Relaxed structures from a DFT study of an O vacancy holding one H in amorphous In-Ga oxide (In:Ga = 1:1)

They can include metastable forms and reference structures, such as a clean host or a free molecule. Learned potentials proposed many of the starting structures, and made any amorphous part.

A periodic cell (Ga36HIn36O107, charge +1), relaxed in r2SCAN:
180
Lattice="13.2648 0 0 0 13.2648 0 0 0 13.2648" pbc="T T T"
In 3.842 0.243 0.088
O 8.079 4.755 0.238
In 3.328 3.389 0.327
Ga 6.974 3.226 0.394
O 1.213 3.74 0.444
O 7.711 11.905 0.666
Ga 7.021 6.18 0.765
In 7.508 9.692 0.796
In 12.742 2.487 0.863
O 11.887 8.325 0.899
O 9.585 9.855 0.925
O 8.136 1.961 1.006
O 8.086 7.672 0.953
O 5.331 3.229 1.151
O 2.878 1.511 1.439
O 3.349 5.23 1.394
In 4.204 10.05 1.362
Ga 10.375 11.5 1.358
O 4.555 12.081 1.4
O 4.115 8.018 1.533
In 0.607 8.473 1.5
O 10.647 2.706 1.584
O 10.478 5.649 1.579
O 1.916 10.169 1.637
In 0.836 12.11 1.567
In 10.081 7.837 1.924
Ga 6.351 12.188 1.891
O 13.226 0.753 1.957
O 9.9 13.112 2.135
O 12.091 11.446 2.308
In 1.469 4.864 2.411
O 6.433 5.754 2.49
O 0.67 6.727 2.546
O 6.576 10.448 2.547
Ga 11.03 4.227 2.612
O 12.901 3.765 2.672
O 6.539 0.441 2.853
In 4.864 4.222 2.932
In 8.437 1.248 2.955
In 11.615 0.251 3.222
Ga 2.464 1.703 3.196
O 2.824 3.495 3.342
O 10.483 9.509 3.347
O 1.592 12.165 3.539
In 4.251 7.591 3.552
O 4.179 9.862 3.597
O 0.21 9.23 3.666
O 9.035 7.36 3.778
Ga 7.282 6.65 3.861
In 2.148 10.146 3.918
Ga 12.05 10.366 3.92
O 4.24 5.63 4.32
O 3.485 0.839 4.445
O 8.578 2.85 4.448
O 5.815 2.911 4.378
O 10.969 4.42 4.421
O 6.15 7.976 4.363
In 5.489 0.822 4.624
O 1.026 1.66 4.59
O 11.504 1.788 4.595
In 0.393 7.182 4.585
O 2.455 7.921 4.626
In 6.075 10.128 4.601
In 12.912 3.424 4.812
O 1.119 5.149 4.779
O 9.083 0.323 4.867
Ga 9.637 9.049 4.884
O 12.361 12.146 4.85
Ga 0.73 13.057 4.88
O 7.751 5.422 5.168
O 6.164 12.211 5.248
In 9.887 5.963 5.283
O 11.739 7.038 5.29
Ga 9.876 1.941 5.42
Ga 7.105 3.714 5.414
O 8.196 10.126 5.422
Ga 2.871 5.172 5.455
O 11.383 9.841 5.723
O 2.196 10.109 5.995
In 8.092 12.185 6.084
In 2.633 1.595 6.254
O 9.518 7.941 6.424
Ga 2.583 8.29 6.515
O 1.605 13.041 6.494
O 2.656 3.687 6.565
O 3.405 6.5 6.745
O 5.87 9.429 6.711
H 7.666 2.573 6.807
O 4.65 1.476 6.892
O 12.812 3.809 6.945
O 0.833 7.707 6.88
O 5.82 4.277 6.953
In 11.668 11.459 6.952
In 11.612 8.087 7.08
O 9.855 5.119 7.207
Ga 2.121 11.422 7.215
O 10.174 2.304 7.254
In 7.777 8.788 7.269
O 12.056 0.181 7.364
O 9.727 12.277 7.39
In 5.28 6.225 7.524
O 3.871 11.698 7.703
Ga 1.211 3.748 7.799
Ga 11.123 3.899 7.751
O 7.204 6.829 7.851
Ga 4.995 3.001 7.956
Ga 4.813 10.135 7.975
O 6.951 12.286 7.951
O 3.431 8.886 8.088
O 0.492 11.27 8.108
O 1.478 1.973 8.236
Ga 10.449 0.636 8.264
In 5.186 13.228 8.291
Ga 8.027 2.362 8.42
Ga 8.576 5.711 8.466
Ga 0.839 6.806 8.501
O 12.283 6.758 8.537
O 11.479 9.714 8.528
O 8.367 10.066 8.746
In 0.168 0.224 8.834
O 1.714 5.209 8.842
O 6.272 2.056 8.976
O 8.779 0.833 9.108
Ga 8.288 12.088 9.236
O 8.361 3.992 9.266
O 3.832 3.41 9.376
O 9.567 6.997 9.366
O 11.345 4.166 9.535
O 4.812 6.053 9.594
Ga 9.963 9.926 9.615
In 0.02 10.016 9.745
O 11.575 1.037 9.801
O 1.384 7.993 9.827
O 5.053 10.159 9.817
O 4.187 0.583 9.921
Ga 3.287 5.091 9.991
O 9.994 11.743 10.002
O 1.588 0.114 10.249
In 2.464 1.944 10.247
In 3.255 9.044 10.204
In 11.36 6.157 10.277
O 7.528 5.918 10.835
O 1.86 10.42 10.814
O 12.803 11.834 10.785
O 0.687 2.998 10.914
O 7.303 11.688 10.888
In 5.494 1.762 10.982
In 11.772 2.781 11.011
Ga 8.707 7.426 11.012
O 7.014 8.343 10.997
Ga 5.806 6.854 11.103
Ga 6.327 10.081 11.14
Ga 8.101 4.199 11.168
O 0 5.967 11.205
O 12.497 8.752 11.238
O 9.66 9.063 11.205
Ga 1.286 12.045 11.434
In 11.016 12.881 11.441
O 4.161 7.791 11.486
Ga 0.648 7.625 11.551
O 2.7 5.022 11.743
O 6.753 3.133 11.8
O 9.656 3.426 11.98
Ga 0.762 4.49 12.025
O 10.102 6.38 11.958
O 3.616 2.018 12.074
O 9.12 0.466 12.151
Ga 7.528 12.837 12.371
O 5.872 0.408 12.536
O 11.547 1.387 12.646
In 11.114 9.47 12.622
O 12.06 4.141 12.724
O 5.621 6.145 12.844
O 5.769 9.998 12.929
O 11.259 11.522 13.003
Ga 10.275 4.931 13.117
O 1.617 7.709 13.055
O 1.923 12.514 13.071
In 3.563 6.751 13.212
Ga 9.73 1.879 13.258

A periodic cell (Ga36HIn36O107, charge +1), relaxed in HSE06:
180
Lattice="13.2648 0 0 0 13.2648 0 0 0 13.2648" pbc="T T T"
In 3.835 0.233 0.086
O 8.046 4.759 0.235
Ga 6.972 3.226 0.412
In 3.313 3.362 0.358
O 1.204 3.726 0.426
O 7.692 11.905 0.675
In 12.745 2.482 0.847
Ga 7.015 6.187 0.777
In 7.505 9.694 0.828
O 11.872 8.342 0.91
O 9.577 9.861 0.934
O 8.154 1.981 1.036
O 8.079 7.68 0.992
O 5.325 3.237 1.163
O 2.884 1.485 1.445
O 3.326 5.223 1.357
In 4.189 10.04 1.378
Ga 10.386 11.498 1.36
O 4.55 12.059 1.378
O 10.673 2.735 1.541
O 4.084 8.02 1.548
In 0.597 8.464 1.498
O 10.491 5.656 1.551
O 1.901 10.155 1.645
In 0.848 12.1 1.573
O 13.211 0.734 1.923
In 10.075 7.841 1.93
Ga 6.332 12.18 1.893
O 9.909 13.094 2.168
O 12.101 11.436 2.299
In 1.467 4.873 2.394
O 6.435 5.754 2.503
Ga 11.045 4.239 2.587
O 0.67 6.73 2.553
O 6.572 10.454 2.565
O 12.911 3.765 2.659
O 6.53 0.429 2.856
In 4.868 4.222 2.936
In 8.428 1.213 2.961
In 11.636 0.246 3.212
Ga 2.472 1.71 3.2
O 2.824 3.498 3.288
O 10.491 9.498 3.357
O 1.606 12.15 3.533
In 4.249 7.595 3.559
O 4.175 9.863 3.604
O 0.216 9.228 3.679
O 9.042 7.355 3.788
Ga 7.286 6.651 3.869
In 2.147 10.134 3.929
Ga 12.056 10.363 3.916
O 4.209 5.629 4.287
O 8.573 2.819 4.449
O 5.815 2.906 4.386
O 10.98 4.444 4.389
O 6.145 7.977 4.357
O 3.495 0.868 4.457
In 5.49 0.816 4.623
O 1.026 1.653 4.568
O 11.488 1.791 4.563
In 0.397 7.177 4.586
O 2.458 7.918 4.634
In 6.074 10.128 4.61
In 12.904 3.421 4.79
O 1.12 5.15 4.766
O 12.376 12.155 4.833
O 9.056 0.308 4.877
Ga 9.637 9.058 4.89
Ga 0.751 13.052 4.868
O 7.769 5.41 5.155
In 9.906 5.968 5.278
O 11.753 7.045 5.311
O 6.17 12.217 5.253
Ga 9.87 1.91 5.415
Ga 7.118 3.707 5.401
O 8.197 10.128 5.425
Ga 2.865 5.183 5.452
O 11.388 9.857 5.727
O 2.218 10.104 6.003
In 8.086 12.176 6.104
In 2.633 1.595 6.262
O 9.525 7.953 6.427
O 2.635 3.682 6.537
Ga 2.591 8.28 6.523
O 1.633 13.034 6.47
O 3.443 6.497 6.728
O 5.893 9.457 6.723
H 7.681 2.558 6.83
O 4.637 1.468 6.919
O 12.811 3.802 6.919
O 0.85 7.694 6.885
In 11.669 11.467 6.948
O 5.827 4.26 6.965
In 11.611 8.105 7.08
O 10.196 2.284 7.233
O 9.859 5.103 7.19
Ga 2.127 11.423 7.214
In 7.781 8.783 7.275
O 12.067 0.162 7.388
O 9.736 12.284 7.382
In 5.286 6.192 7.551
Ga 11.125 3.876 7.726
O 3.873 11.684 7.727
Ga 1.207 3.746 7.781
O 7.205 6.818 7.83
Ga 5.001 2.988 7.97
Ga 4.812 10.121 7.989
O 6.951 12.316 7.968
O 3.445 8.867 8.096
O 0.506 11.281 8.114
O 1.472 1.973 8.228
Ga 10.448 0.632 8.262
In 5.17 13.22 8.302
Ga 8.575 5.693 8.442
Ga 8.014 2.363 8.455
Ga 0.83 6.818 8.512
O 12.277 6.8 8.55
O 11.49 9.732 8.53
O 8.383 10.07 8.729
O 1.704 5.215 8.818
In 0.161 0.221 8.862
O 6.266 2.062 9.006
O 8.785 0.835 9.11
O 8.355 3.999 9.283
Ga 8.278 12.093 9.254
O 3.813 3.421 9.358
O 9.557 6.963 9.355
O 11.356 4.143 9.51
O 4.802 6.057 9.603
Ga 9.97 9.941 9.61
O 11.57 1.035 9.802
O 1.379 8 9.835
In 0.021 10.048 9.756
O 5.05 10.148 9.829
O 4.19 0.607 9.921
Ga 3.27 5.098 9.98
O 9.982 11.75 10.013
In 2.469 1.958 10.242
In 11.348 6.12 10.248
In 3.247 9.047 10.205
O 1.585 0.141 10.263
O 1.873 10.446 10.783
O 12.812 11.869 10.783
O 0.693 3.008 10.892
O 7.51 5.925 10.856
O 7.299 11.68 10.901
In 5.486 1.762 11.004
In 11.794 2.775 10.996
Ga 8.706 7.418 10.988
O 7.018 8.347 10.99
Ga 5.799 6.869 11.117
Ga 8.087 4.217 11.198
O 13.241 5.98 11.2
O 9.691 9.037 11.18
Ga 6.32 10.075 11.158
O 12.54 8.827 11.281
Ga 1.297 12.057 11.43
In 11.006 12.889 11.446
O 4.146 7.798 11.486
Ga 0.633 7.632 11.551
O 2.675 5.042 11.718
O 6.761 3.112 11.817
O 10.106 6.363 11.925
O 9.651 3.445 11.991
Ga 0.77 4.498 12.004
O 3.611 2.022 12.083
O 9.112 0.47 12.172
Ga 7.522 12.833 12.381
O 5.858 0.394 12.532
O 11.542 1.398 12.624
In 11.1 9.469 12.626
O 12.074 4.136 12.69
O 5.613 6.19 12.862
O 5.783 9.978 12.949
O 11.229 11.517 12.989
Ga 10.321 4.935 13.094
O 1.6 7.699 13.058
O 1.928 12.496 13.075
Ga 9.726 1.905 13.248
In 3.553 6.761 13.212

A periodic cell (Ga36In36O108), relaxed in r2SCAN:
180
Lattice="13.2648 0 0 0 13.2648 0 0 0 13.2648" pbc="T T T"
In 3.873 0.268 0.108
O 7.972 4.635 0.176
Ga 6.924 3.089 0.331
In 3.323 3.398 0.295
O 1.224 3.748 0.417
Ga 6.938 6.064 0.7
O 7.707 11.874 0.665
O 7.995 7.563 0.788
In 7.494 9.64 0.799
O 8.112 1.818 0.861
In 12.726 2.549 0.934
O 11.849 8.229 0.934
O 9.553 9.623 1.031
O 5.309 3.191 1.135
In 4.176 10.033 1.348
O 2.871 1.533 1.441
O 3.35 5.211 1.415
O 4.541 12.059 1.388
O 10.633 2.603 1.503
O 4.165 8.001 1.541
In 0.571 8.491 1.54
O 10.245 5.404 1.633
In 0.899 12.143 1.591
In 9.979 7.556 1.706
O 1.941 10.151 1.664
Ga 10.395 11.248 1.667
Ga 6.332 12.147 1.874
O 13.241 0.765 1.972
O 12.276 11.392 2.253
O 9.929 12.952 2.301
In 1.47 4.828 2.457
O 6.445 5.778 2.474
O 0.77 6.744 2.557
O 6.589 10.428 2.555
O 13.045 3.641 2.726
O 6.494 0.428 2.796
In 8.447 1.109 2.817
Ga 10.276 3.89 2.818
In 4.887 4.239 2.911
In 11.635 0.342 3.246
Ga 2.473 1.738 3.204
O 2.892 3.511 3.413
O 10.369 10.169 3.426
In 4.277 7.607 3.569
O 4.189 9.867 3.605
O 1.647 12.161 3.58
O 8.912 2.953 3.745
O 9.107 7.524 3.685
O 0.192 9.224 3.69
Ga 7.336 6.725 3.792
In 2.156 10.135 3.938
Ga 12.132 10.483 3.957
O 5.919 2.99 4.34
O 4.306 5.653 4.34
O 6.196 8.015 4.345
O 3.541 0.878 4.425
O 10.977 4.533 4.397
In 5.566 0.902 4.615
O 1.035 1.653 4.616
O 11.334 1.84 4.638
In 0.425 7.171 4.584
O 2.476 7.96 4.644
In 6.064 10.169 4.615
In 12.81 3.432 4.774
O 1.164 5.176 4.811
Ga 9.64 9.216 4.814
O 12.387 12.205 4.847
O 8.759 0.529 4.902
Ga 0.772 13.061 4.904
O 7.82 5.473 5.069
In 9.929 6.066 5.294
O 11.781 7.081 5.295
O 6.1 12.246 5.287
Ga 9.586 2.14 5.412
O 8.159 10.19 5.448
Ga 2.916 5.189 5.451
Ga 6.915 3.933 5.558
O 11.443 9.841 5.735
O 2.15 10.13 6.028
In 8.057 12.254 6.097
In 2.653 1.637 6.208
O 9.536 8.026 6.336
O 7.946 2.708 6.467
Ga 2.57 8.314 6.538
O 1.63 13.067 6.542
O 2.729 3.72 6.591
O 3.405 6.545 6.742
O 5.852 9.383 6.725
O 4.665 1.545 6.845
O 12.847 3.876 6.918
O 0.827 7.733 6.918
O 5.713 4.412 6.986
In 11.647 11.449 6.996
In 11.647 8.117 7.08
O 9.919 5.22 7.231
In 7.804 8.822 7.242
O 12.071 0.171 7.3
O 10.307 2.353 7.266
Ga 2.122 11.432 7.262
O 9.725 12.295 7.374
In 5.258 6.389 7.575
O 3.887 11.7 7.702
Ga 1.238 3.8 7.759
Ga 11.162 3.946 7.752
O 7.237 6.851 7.827
Ga 4.972 3.049 7.953
Ga 4.834 10.147 7.996
O 6.951 12.25 7.973
O 3.446 8.893 8.108
In 5.21 0 8.184
Ga 10.49 0.693 8.217
O 1.509 2.02 8.21
O 0.495 11.314 8.182
Ga 8.078 2.421 8.322
Ga 8.602 5.732 8.481
Ga 0.826 6.831 8.537
O 12.271 6.791 8.574
O 11.487 9.719 8.562
In 0.225 0.309 8.709
O 8.39 10.059 8.748
O 1.729 5.241 8.842
O 6.304 2.08 8.874
O 8.796 0.863 9.026
Ga 8.341 12.116 9.225
O 8.351 4.029 9.265
O 3.851 3.434 9.405
O 9.56 6.999 9.438
O 11.38 4.175 9.552
O 4.786 6.119 9.616
Ga 9.958 9.9 9.658
O 4.157 0.608 9.806
O 11.629 0.972 9.774
In 0.01 10.032 9.81
O 5.063 10.159 9.831
O 1.377 8.016 9.865
Ga 3.284 5.111 10.001
O 10.033 11.725 10.003
In 2.462 1.945 10.242
In 3.26 9.059 10.224
O 1.463 0.163 10.293
In 11.353 6.156 10.317
O 1.897 10.476 10.774
In 5.496 1.711 10.896
O 0.711 3.029 10.867
O 7.508 5.925 10.895
O 7.338 11.679 10.879
In 11.822 2.723 10.971
O 7.002 8.345 11.009
Ga 5.778 6.876 11.132
Ga 8.692 7.411 11.09
Ga 6.347 10.095 11.144
O 12.784 11.677 11.08
Ga 8.076 4.195 11.19
O 0.003 5.972 11.219
O 12.466 8.728 11.277
O 9.648 9.048 11.256
O 4.146 7.833 11.541
Ga 1.291 12.061 11.471
In 11.032 12.809 11.517
Ga 0.635 7.629 11.582
O 6.728 3.074 11.728
O 2.697 5.043 11.748
O 9.662 3.407 11.949
O 9.124 0.449 12.047
O 3.635 2.003 12.05
Ga 0.762 4.487 12.018
O 10.115 6.353 12.045
Ga 7.554 12.82 12.373
O 5.873 0.38 12.482
O 11.576 1.363 12.613
O 12.078 4.11 12.701
In 11.106 9.482 12.677
O 5.522 6.06 12.808
O 5.77 10 12.932
Ga 10.332 4.825 13.118
O 1.599 7.748 13.084
O 10.972 11.476 13.146
O 1.984 12.511 13.089
Ga 9.738 1.839 13.161
In 3.518 6.75 13.239

A periodic cell (Ga36HIn36O107, net moment 1 μB), relaxed in r2SCAN:
180
Lattice="13.2648 0 0 0 13.2648 0 0 0 13.2648" pbc="T T T"
In 3.876 0.218 0.083
In 3.331 3.337 0.418
Ga 7.008 3.275 0.385
O 8.126 4.783 0.397
O 1.211 3.715 0.45
Ga 7.028 6.224 0.778
O 9.617 9.896 0.842
O 7.643 11.969 0.789
O 8.114 1.923 0.937
In 12.713 2.484 0.864
O 11.913 8.363 0.886
In 7.54 9.762 0.893
O 8.088 7.72 1.003
O 5.369 3.272 1.169
Ga 10.514 11.479 1.295
O 3.355 5.234 1.386
In 4.226 10.035 1.372
O 4.559 12.075 1.439
O 2.914 1.442 1.476
O 10.611 2.769 1.536
O 10.512 5.707 1.546
In 0.645 8.514 1.472
O 4.052 8.009 1.565
O 1.94 10.225 1.621
In 0.88 12.19 1.552
In 10.113 7.882 1.901
O 10.036 13.165 1.893
O 13.17 0.759 1.955
Ga 6.306 12.206 2.066
O 12.16 11.451 2.3
In 1.48 4.868 2.407
O 6.343 5.9 2.488
O 0.748 6.767 2.526
O 12.905 3.784 2.65
Ga 11.038 4.27 2.571
O 6.596 10.451 2.641
In 8.524 1.114 2.826
O 6.585 0.461 3.007
In 4.887 4.286 2.962
In 11.59 0.206 3.264
Ga 2.631 1.675 3.257
O 2.875 3.495 3.273
O 10.476 9.618 3.31
O 1.687 12.268 3.505
In 4.271 7.598 3.584
O 0.251 9.259 3.631
O 4.195 9.85 3.601
O 9.073 7.482 3.747
Ga 7.332 6.748 3.799
In 2.179 10.223 3.877
Ga 12.082 10.373 3.906
O 8.758 2.656 4.325
O 5.923 3.075 4.379
O 11.002 4.452 4.374
O 4.222 5.651 4.416
O 6.164 7.98 4.432
O 9.409 0.085 4.626
O 3.676 0.94 4.555
O 1.117 1.686 4.57
In 0.449 7.242 4.556
O 11.616 1.754 4.658
O 2.49 7.96 4.688
In 6.059 10.122 4.695
In 12.923 3.44 4.785
O 1.11 5.186 4.759
O 12.445 12.138 4.847
In 5.709 0.981 4.892
O 7.923 5.425 4.923
Ga 9.624 9.133 4.86
Ga 0.795 13.085 4.878
Ga 7.454 3.673 5.16
In 9.971 6.028 5.225
O 11.8 7.087 5.252
O 6.12 12.152 5.267
Ga 9.944 1.708 5.4
Ga 2.813 5.285 5.532
O 8.185 10.144 5.468
O 11.391 9.853 5.684
O 2.129 10.241 5.929
In 8.041 12.321 6.067
In 2.604 1.667 6.28
O 9.544 7.953 6.393
Ga 2.585 8.475 6.549
O 1.612 13.093 6.516
O 7.241 1.059 6.579
O 2.553 3.783 6.604
H 7.418 3.582 6.767
O 3.349 6.608 6.848
O 5.822 9.355 6.807
O 12.726 3.743 6.925
O 0.834 7.816 6.884
In 11.667 11.48 6.901
O 4.553 1.804 6.963
In 11.638 8.122 7.045
O 9.894 5.084 7.108
O 9.959 2.185 7.246
In 7.764 8.742 7.227
Ga 2.23 11.471 7.248
O 9.677 12.213 7.334
O 11.961 0.175 7.428
In 5.211 6.196 7.588
Ga 11.02 3.776 7.716
O 7.188 6.676 7.698
O 3.959 11.909 7.658
Ga 1.099 3.759 7.833
In 5.34 0.216 8.124
Ga 7.93 2.146 8.065
Ga 4.884 3.237 8.087
O 3.359 9.283 8.055
Ga 5.053 10.456 8.056
O 0.547 11.305 8.085
O 6.661 11.896 8.148
O 1.418 2.004 8.27
Ga 10.314 0.48 8.366
Ga 8.584 5.594 8.352
O 12.285 6.819 8.536
Ga 0.839 6.856 8.463
O 11.516 9.751 8.48
In 0.143 0.204 8.841
O 8.371 9.96 8.761
O 6.262 2.307 8.946
O 1.621 5.229 8.853
O 8.572 0.67 9.087
O 8.421 3.844 9.078
O 9.533 6.883 9.293
Ga 8.153 11.942 9.301
O 3.738 3.506 9.522
O 11.354 4.121 9.477
O 4.721 6.124 9.634
Ga 9.998 9.913 9.563
In 0.065 10.052 9.697
O 4.253 0.705 9.802
O 11.471 1.031 9.819
O 1.474 7.942 9.823
O 5.091 10.14 9.897
O 9.975 11.738 9.943
Ga 3.157 5.188 10.04
O 1.655 0.092 10.188
In 11.347 6.109 10.228
In 3.297 9.065 10.152
In 2.454 1.948 10.266
O 12.827 11.908 10.687
O 7.504 5.804 10.761
O 1.866 10.408 10.827
O 0.665 2.999 10.936
Ga 8.104 4.051 10.921
Ga 8.704 7.339 10.938
In 5.495 1.793 10.979
In 11.745 2.776 11.009
O 7.039 8.262 11.028
O 7.38 11.541 11.035
Ga 5.807 6.814 11.127
O 9.723 8.969 11.108
O 13.208 5.983 11.232
O 12.561 8.789 11.182
Ga 6.328 9.991 11.231
Ga 1.309 12.054 11.398
In 11.006 12.848 11.432
Ga 0.673 7.622 11.517
O 4.192 7.836 11.511
O 6.767 3.148 11.794
O 2.605 5.137 11.78
O 9.603 3.408 11.935
O 10.077 6.35 11.916
O 9.116 0.4 12.148
O 3.618 2.019 12.102
Ga 0.712 4.497 12.056
Ga 7.513 12.805 12.436
O 5.854 0.37 12.474
In 11.128 9.413 12.549
O 11.532 1.37 12.633
O 12.021 4.128 12.714
O 5.633 6.128 12.857
O 11.396 11.459 12.937
O 1.623 7.752 13.031
O 5.792 9.933 13.016
O 1.936 12.55 13.032
Ga 10.166 4.917 13.116
Ga 9.726 1.838 13.23
In 3.551 6.761 13.211

A periodic cell (Ga36HIn36O107, net moment 1 μB), relaxed in HSE06:
180
Lattice="13.2648 0 0 0 13.2648 0 0 0 13.2648" pbc="T T T"
In 3.855 0.203 0.071
Ga 7.013 3.293 0.386
O 1.192 3.699 0.434
O 8.125 4.795 0.394
In 3.306 3.305 0.487
Ga 7.04 6.239 0.785
O 7.628 11.975 0.776
O 8.121 1.947 0.945
In 12.701 2.476 0.86
O 11.903 8.392 0.896
In 7.534 9.774 0.902
O 9.607 9.912 0.862
O 8.089 7.74 1.021
O 5.371 3.288 1.167
O 3.319 5.238 1.345
Ga 10.514 11.495 1.293
In 4.223 10.038 1.397
O 4.559 12.065 1.411
O 2.907 1.396 1.486
O 10.62 2.807 1.497
O 10.519 5.725 1.523
In 0.635 8.511 1.482
O 4.048 8.021 1.572
In 0.878 12.181 1.579
O 1.926 10.21 1.651
In 10.11 7.895 1.906
O 10.029 13.171 1.899
O 13.142 0.743 1.95
Ga 6.297 12.227 2.047
O 12.155 11.448 2.3
In 1.47 4.88 2.39
Ga 11.05 4.292 2.546
O 6.372 5.894 2.492
O 0.723 6.768 2.536
O 12.912 3.784 2.635
O 6.58 10.476 2.633
In 8.515 1.122 2.826
O 6.587 0.463 3.009
In 4.922 4.284 2.953
O 2.893 3.49 3.182
In 11.563 0.212 3.274
Ga 2.649 1.679 3.26
O 10.494 9.603 3.326
O 1.688 12.236 3.522
In 4.283 7.611 3.583
O 4.194 9.861 3.618
O 0.26 9.258 3.668
Ga 7.343 6.754 3.805
O 9.086 7.488 3.752
In 2.18 10.199 3.914
Ga 12.088 10.374 3.908
O 8.772 2.698 4.284
O 11.033 4.497 4.343
O 4.204 5.648 4.34
O 5.922 3.08 4.389
O 6.175 8.006 4.396
O 9.414 0.099 4.6
O 3.708 0.982 4.558
O 1.133 1.687 4.557
O 11.594 1.771 4.646
In 0.454 7.219 4.565
O 1.133 5.162 4.737
O 2.497 7.935 4.684
In 6.084 10.157 4.684
In 12.91 3.434 4.763
O 12.444 12.152 4.837
In 5.742 0.994 4.913
O 7.946 5.429 4.914
Ga 9.626 9.148 4.866
Ga 0.784 13.102 4.851
Ga 7.46 3.673 5.168
In 9.985 6.039 5.213
O 11.818 7.09 5.287
O 6.145 12.189 5.288
Ga 9.902 1.722 5.391
Ga 2.842 5.245 5.492
O 8.197 10.166 5.467
O 11.402 9.871 5.699
O 2.216 10.175 5.98
In 8.042 12.369 6.113
In 2.631 1.643 6.275
O 7.445 1.216 6.447
O 9.548 7.969 6.393
O 1.642 13.078 6.466
O 2.599 3.742 6.574
Ga 2.611 8.378 6.551
H 7.301 3.698 6.779
O 3.42 6.53 6.793
O 5.862 9.401 6.77
O 12.764 3.76 6.903
O 0.87 7.754 6.895
In 11.665 11.498 6.9
O 4.57 1.659 7.023
O 9.909 5.086 7.089
In 11.626 8.135 7.055
O 10.03 2.212 7.227
In 7.777 8.763 7.223
Ga 2.167 11.474 7.22
O 9.716 12.262 7.324
O 12.01 0.176 7.431
In 5.226 6.147 7.636
Ga 11.057 3.788 7.686
O 7.18 6.688 7.683
Ga 1.14 3.745 7.799
O 3.892 11.777 7.756
Ga 4.922 10.266 8.046
Ga 7.913 2.121 8.082
Ga 4.897 3.134 8.105
O 3.458 9.018 8.094
O 0.525 11.308 8.086
O 6.756 12.047 8.11
In 5.206 0.078 8.279
Ga 10.356 0.543 8.324
O 1.441 1.994 8.261
Ga 8.577 5.583 8.308
Ga 0.824 6.846 8.496
O 11.507 9.757 8.491
O 12.273 6.853 8.556
O 8.369 9.985 8.743
O 1.641 5.222 8.822
In 0.128 0.219 8.884
O 6.251 2.201 8.978
O 8.646 0.713 9.094
O 8.355 3.848 9.053
O 9.515 6.848 9.283
Ga 8.178 12.002 9.313
O 3.741 3.478 9.521
O 11.336 4.111 9.46
Ga 9.981 9.92 9.565
O 4.729 6.09 9.657
In 0.037 10.07 9.712
O 11.493 1.036 9.817
O 1.447 7.946 9.846
O 4.195 0.693 9.911
O 5.072 10.133 9.894
Ga 3.158 5.166 10.033
O 9.961 11.729 9.971
O 1.607 0.135 10.24
In 11.325 6.083 10.212
In 3.272 9.044 10.199
In 2.425 1.973 10.302
O 12.819 11.914 10.699
O 7.492 5.807 10.782
O 1.873 10.444 10.764
O 0.65 3.019 10.916
Ga 8.09 4.058 10.909
Ga 8.697 7.328 10.92
In 5.465 1.816 11.023
In 11.742 2.784 11.001
O 7.035 8.266 11.006
O 7.348 11.567 11.016
Ga 5.808 6.815 11.144
O 9.736 8.947 11.096
O 13.178 5.99 11.226
O 12.581 8.846 11.232
Ga 6.327 9.993 11.221
Ga 1.298 12.055 11.408
In 10.987 12.862 11.428
Ga 0.642 7.621 11.534
O 4.188 7.827 11.523
O 2.568 5.162 11.749
O 6.764 3.155 11.796
O 9.589 3.418 11.918
O 10.07 6.336 11.891
Ga 0.706 4.504 12.045
O 9.099 0.41 12.148
O 3.595 2.037 12.138
Ga 7.497 12.811 12.431
O 5.836 0.377 12.482
O 11.517 1.381 12.617
In 11.106 9.425 12.558
O 12.013 4.125 12.691
O 5.637 6.161 12.879
O 11.353 11.466 12.922
O 1.606 7.752 13.04
O 5.806 9.932 13.011
O 1.928 12.511 13.048
Ga 10.168 4.919 13.103
Ga 9.714 1.857 13.212
In 3.544 6.769 13.216
